Relaxed surfaces of InGa3B4O12 (R32)

Miller indices refer to the conventional cell with roughly a = 9.4 Å, c = 7.2 Å. A slab's termination, or an adsorbate's site, needn't be the most stable one. Unless it was free, the lattice is the bulk crystal's, which may come from another functional.

A (10-11) slab (8 B, 6 Ga, 2 In and 24 O atoms), relaxed in r2SCAN+rVV10 with the first 19 atoms held:
40
Lattice="5.9475 0 0 -1.4762 5.7614 0 0 0 24.4018" pbc="T T F"
O 4.493 2.678 10.17
B 1.154 4.934 10.408
O 2.248 4.099 10.51
In 1.519 1.957 10.682
Ga 4.13 4.547 10.682
O 5.573 0.719 10.853
B 4.493 1.572 10.955
O 0.082 4.659 11.193
O 3.412 1.386 11.793
O 0.496 2.448 12.646
O 4.098 4.164 12.608
Ga 0.043 4.274 13.126
O 1.479 0.464 13.401
B 0.407 1.296 13.401
B 3.016 3.887 13.401
O 1.935 4.726 13.401
Ga 3.379 0.91 13.676
O 5.261 0.924 14.155
O 3.016 2.77 14.193
O 1.183 0.397 7.135
O 1.903 4.4 7.277
B 0.109 0.028 7.835
Ga 2.94 0.368 7.75
O 4.908 0.851 7.849
O 3.02 2.366 7.778
B 1.909 3.217 7.878
Ga 4.871 2.729 8.321
O 4.538 4.629 8.646
O 0.84 2.742 8.693
O 2.575 0.305 9.628
O -0.461 4.005 14.989
O 2.978 0.783 15.602
In 0.19 0.031 16.03
B -0.362 2.994 15.963
O 0.833 2.257 16.144
Ga 2.73 2.722 16.057
B 1.499 5.456 16.449
O 2.693 4.684 16.452
O 4.503 2.612 16.68
O 0.384 5.192 17.171

A (01-12) slab (16 B, 12 Ga, 4 In and 48 O atoms), relaxed in r2SCAN+rVV10:
80
Lattice="5.9475 0 0 0 9.3971 0 0 0 28.8129" pbc="T T F"
O 5.311 6.758 7.106
B 4.107 7.313 7.499
O 2.987 6.387 7.712
O 3.869 8.623 7.712
Ga 1.03 6.769 7.822
O 1.143 5.251 8.873
O 1.205 8.211 8.918
O 5.867 3.333 9.445
B 5.925 4.632 9.37
Ga 3.01 5.305 9.408
B 0.186 8.962 9.526
In 3.077 9.206 9.527
O 0.432 0.86 9.566
O 4.888 5.503 9.708
O 5.04 8.349 10.102
O 3.641 1.731 10.286
O 2.983 6.756 10.626
O 2.69 3.952 10.699
Ga 5.659 2.088 10.785
B 2.667 2.566 10.808
Ga 4.925 6.832 11.243
B 1.893 7.283 11.283
O 1.947 8.64 11.432
O 1.64 2.084 11.561
O 0.848 6.437 11.594
O 5.528 3.591 12.126
O 5.581 0.764 12.276
O 4.418 5.602 12.64
B 4.456 4.239 12.679
In 1.5 4.558 12.7
O 4.538 8.063 12.741
B 4.519 0.042 12.758
Ga 1.517 0.535 12.793
O 3.428 0.699 13.265
O 3.392 3.606 13.299
O 2.252 6.56 13.794
O 1.496 1.879 14.211
Ga 4.107 6.833 14.21
B 1.155 7.281 14.192
O 1.063 8.659 14.21
Ga 3.402 2.135 14.603
B 0.407 2.583 14.621
O 0.498 3.96 14.603
O 0.065 6.578 14.602
O 5.257 1.861 15.019
O 4.081 5.398 15.548
O 4.117 8.304 15.514
Ga 0.045 5.234 16.02
O 2.971 3.364 16.072
B 2.99 4.741 16.055
B 3.053 8.937 16.134
In 0.062 9.257 16.113
O 3.091 0.904 16.173
O 1.928 5.462 16.537
O 1.981 8.289 16.687
O 0.713 1.739 17.219
O 5.869 6.783 17.252
O 5.562 3.942 17.381
B 5.616 2.584 17.53
Ga 2.584 2.133 17.57
Ga 1.85 6.787 18.028
B 4.842 7.265 18.005
O 4.819 8.65 18.114
O 4.526 2.058 18.187
O 3.868 6.43 18.527
O 2.469 3.651 18.711
O 2.621 0.804 19.105
O 1.129 5.559 19.247
B 1.375 4.264 19.287
In 4.432 4.507 19.286
Ga 4.499 0.606 19.405
O 1.642 8.032 19.368
B 1.584 9.331 19.442
O 0.418 0.552 19.939
O 0.356 3.512 19.895
Ga 0.532 2.071 20.991
O 4.522 1.688 21.101
O 3.64 3.924 21.101
B 3.402 2.615 21.313
O 2.198 2.059 21.707

A (11-23) slab (20 B, 15 Ga, 5 In and 60 O atoms), relaxed in r2SCAN+rVV10 with the first 36 atoms held:
100
Lattice="5.9475 0 0 1.4762 14.4847 0 0 0 24.7871" pbc="T T F"
Ga 5.606 0.175 10.603
B 2.63 0.636 10.713
B 5.969 7.15 10.713
In 2.995 7.61 10.822
O 2.542 1.987 10.98
O 5.969 8.47 11.025
O 3.035 14.35 11.025
O 4.888 6.398 11.128
O 2.956 4.582 11.496
O 5.969 10.85 11.588
O 7.05 12.96 11.588
B 5.969 12.182 11.903
Ga 4.856 4.67 12.013
Ga 2.995 12.644 12.013
B 1.884 5.131 12.121
O 5.573 1.323 12.169
O 0.79 4.319 12.34
O 3.724 9.153 12.317
O 1.972 6.459 12.488
O 4.887 12.736 12.534
Ga 5.606 9.32 12.766
B 4.493 1.81 12.876
B 2.63 9.781 12.876
In 1.519 2.27 12.985
O 2.542 11.132 13.143
O 4.493 3.13 13.189
O 1.558 9.01 13.189
O 3.412 1.058 13.291
O 2.956 13.726 13.66
O 4.493 5.51 13.751
O 5.574 7.62 13.751
B 4.493 6.842 14.067
Ga 1.519 7.304 14.176
Ga 4.856 13.815 14.176
O 5.573 10.468 14.332
B 1.884 14.276 14.284
O 4.652 0.658 7.132
O 1.57 6.937 7.23
O 2.698 9.046 7.214
B 1.574 8.26 7.426
O 2.292 0.346 7.606
B 3.493 1.224 7.664
Ga 0.416 0.74 7.857
Ga 4.37 8.715 7.88
O 6.301 8.933 7.934
O 2.693 11.936 7.945
O 5.291 5.422 8.024
O 3.387 2.41 8.228
Ga 1.136 5.635 8.469
B 4.15 5.885 8.513
B 1.57 12.424 8.51
O 3.029 5.119 8.718
O 6.311 11.758 8.77
In 4.376 12.935 8.754
O 3.989 7.244 8.918
O 1.585 13.743 8.938
O 1.097 3.838 9.319
O 4.441 9.957 9.293
O 6.045 1.713 9.42
B 5.975 3.083 9.683
Ga 3.012 3.459 9.727
Ga 6.333 10.011 9.772
B 3.338 10.48 9.932
O 1.133 6.686 10.05
O 3.708 0.006 10.106
O 2.246 9.659 10.09
O 4.894 3.576 10.347
O 3.482 11.75 10.413
O 2.209 3.741 14.506
O 0.45 1.135 14.58
O 6.761 13.45 14.593
O 3.424 7.389 14.7
Ga 4.08 3.977 15.013
B 1.129 4.394 15.048
O 1.019 5.753 15.106
B 4.537 10.907 15.102
In 1.573 11.431 15.302
O 4.406 12.264 15.32
O 5.99 3.718 15.548
O 3.502 10.168 15.665
O 2.924 0.251 15.888
O 1.534 8.306 15.868
O 4.085 2.323 16.024
B 2.919 1.608 16.293
Ga 6.023 1.86 16.306
Ga 3.454 8.393 16.314
B 6.452 9.004 16.459
O 3.961 5.234 16.664
O 6.523 10.307 16.732
O 1.841 2.161 16.84
O 5.352 8.184 16.758
In 5.889 6.115 16.945
Ga 4.121 13.219 16.93
O 2.241 12.855 17.008
B 2.879 5.933 17.349
O 5.592 0.49 17.441
B 6.978 13.645 17.374
O 1.693 5.318 17.621
O 5.812 12.939 17.601
O 3.151 7.219 17.701

A (31-42) slab (24 B, 18 Ga, 6 In and 72 O atoms), relaxed in r2SCAN+rVV10 with the first 57 atoms held:
120
Lattice="5.9475 0 0 0.0427 16.3152 0 0 0 28.2847" pbc="T T F"
O 2.266 0.203 11.512
O 4.967 12.02 11.502
O 0.459 14.42 11.454
In 1.519 5.471 11.734
B 1.54 13.628 11.734
B 4.493 5.199 12.12
O 5.573 4.361 12.308
B 2.63 2.754 12.404
B 4.879 11.186 12.597
O 3.724 2.001 12.779
Ga 5.606 2.48 12.791
O 4.098 8.194 12.815
O 0.021 0.548 12.931
O 5.951 10.401 12.875
O 1.54 12.84 12.853
O 3.412 5.303 12.972
Ga 1.903 10.913 12.985
O 1.558 2.757 13.236
O 4.061 14.388 13.17
Ga 0.043 8.47 13.266
O 0.496 6.588 13.422
O 1.935 8.988 13.374
O 3.785 11.087 13.433
In 2.995 0.039 13.654
B 3.016 8.196 13.654
B 0.064 16.082 14.041
O 1.145 15.244 14.229
B 4.149 13.637 14.325
B 0.407 5.754 14.518
O 5.574 2.762 14.735
O 5.243 12.884 14.699
Ga 1.177 13.364 14.712
O 1.479 4.969 14.795
O 3.016 7.408 14.773
Ga 3.379 5.481 14.906
O 1.54 11.431 14.852
O 4.931 16.187 14.893
O 5.537 8.956 15.091
Ga 1.519 3.038 15.186
O 3.077 13.64 15.157
O 1.972 1.156 15.343
O 3.411 3.556 15.295
O 5.261 5.655 15.353
B 4.493 2.765 15.575
In 4.514 10.922 15.575
B 1.54 10.65 15.961
O 2.621 9.812 16.149
B 5.626 8.205 16.245
B 1.884 0.322 16.438
O 0.772 7.452 16.62
Ga 2.654 7.932 16.632
O 4.493 1.976 16.694
O 1.146 13.645 16.656
O 2.998 15.853 16.716
Ga 4.856 0.05 16.826
O 3.016 6 16.772
O 0.46 10.755 16.813
O 2.412 0.356 7.362
O 5.52 14.158 7.358
In 4.282 15.732 8.018
B 1.681 15.89 8.163
O 2.335 14.651 8.37
B 5.548 13.424 8.487
O 0.574 12.449 8.848
O 0.526 16.23 8.907
O 3.194 11.357 9.046
O 1.204 3.182 9.073
Ga 2.464 13.032 9.143
O 4.734 3.296 9.186
O 1.072 8.992 9.327
O 4.542 13.681 9.402
Ga 2.97 2.825 9.521
O 3.41 1.01 9.582
B 5.942 2.825 9.662
In 5.97 10.697 9.97
B 3.022 10.527 10.103
O 4.029 9.553 10.258
B 1.102 8.159 10.38
B 3.365 0.268 10.704
O 2.152 7.237 10.667
O 0.022 2.001 10.843
Ga 0.391 0.098 10.915
O 2.63 13.597 10.929
O 4.569 6 11.007
Ga 4.079 7.787 10.981
O 2.016 10.744 11.044
O 4.503 15.824 10.97
O 2.614 3.564 11.278
O 0.075 8.177 11.3
Ga 4.547 13.907 11.327
Ga 3.086 13.881 16.994
O 1.004 3.525 17.088
O 4.556 8.236 17.061
O 0.736 0.212 17.158
O 3.583 12.053 17.299
O 4.908 14.491 17.355
In 0.136 5.528 17.562
B 0.078 13.642 17.6
B 3.057 5.32 17.94
O 4.196 4.562 18.15
B 1.117 2.726 18.284
Ga 4.154 2.738 18.422
B 3.404 11.265 18.478
O 2.703 8.342 18.599
O 2.383 2.335 18.712
Ga 0.488 11.055 18.685
O 0.041 12.856 18.667
O 1.978 5.43 18.78
O 4.506 10.493 18.846
Ga 4.643 8.543 18.927
O 5.899 2.467 18.989
O 0.524 9.172 19.207
O 2.27 11.234 19.16
O 5.152 6.748 19.29
B 1.676 8.454 19.548
B 5.045 5.942 20.507
Ga 2.015 6.018 20.622
O 1.791 7.832 20.72
O 0.278 5.455 21.002
O 3.795 5.665 21.001

A (10-11) slab (12 B, 9 Ga, 3 In and 36 O atoms), relaxed in r2SCAN+rVV10 with the first 24 atoms held:
60
Lattice="5.9475 0 0 -1.4762 5.7614 0 0 0 29.8401" pbc="T T F"
O 3.412 1.386 11.793
O 0.496 2.448 12.646
O 4.098 4.164 12.608
Ga 0.043 4.274 13.126
O 1.479 0.464 13.401
B 0.407 1.296 13.401
B 3.016 3.887 13.401
O 1.935 4.726 13.401
Ga 3.379 0.91 13.676
O 5.261 0.924 14.155
O 3.016 2.77 14.193
O -0.411 4.124 15.008
O 3.016 0.776 15.608
B -0.322 3.031 15.846
O 0.772 2.196 15.948
In 0.043 0.055 16.12
Ga 2.654 2.644 16.12
O 2.621 4.579 16.292
B 1.54 5.431 16.393
O 4.554 2.757 16.632
O 0.46 5.246 17.232
O 2.622 2.262 18.047
O 4.967 0.546 18.085
Ga 4.514 2.372 18.564
O 1.177 0.407 7.13
O 1.896 4.409 7.279
B 0.104 0.031 7.825
Ga 2.929 0.375 7.756
O 4.901 0.851 7.846
O 3.012 2.372 7.773
B 1.903 3.224 7.874
Ga 4.862 2.72 8.332
O 4.537 4.627 8.629
O 0.834 2.75 8.692
O 2.567 0.329 9.637
O 4.467 2.676 10.178
B 1.167 4.961 10.423
O 2.264 4.131 10.507
Ga 4.144 4.567 10.634
In 1.513 2 10.667
O 5.57 0.721 10.821
B 4.483 1.558 10.962
O 0.081 4.63 11.171
B 1.53 2.007 18.814
O 0.458 2.853 18.836
B 3.399 5.166 18.841
O 4.46 4.318 18.856
Ga 0.425 4.778 19.141
O 1.486 0.882 19.587
O 2.318 4.822 19.622
O 4.007 2.113 20.424
O 0.015 4.668 21.043
B 4.105 1.107 21.403
Ga 1.247 0.853 21.472
In 3.201 3.911 21.466
O 5.303 0.381 21.598
O 1.222 2.809 21.876
B 0.027 3.576 21.887
O 3.015 0.73 22.109
O 4.862 3.303 22.608
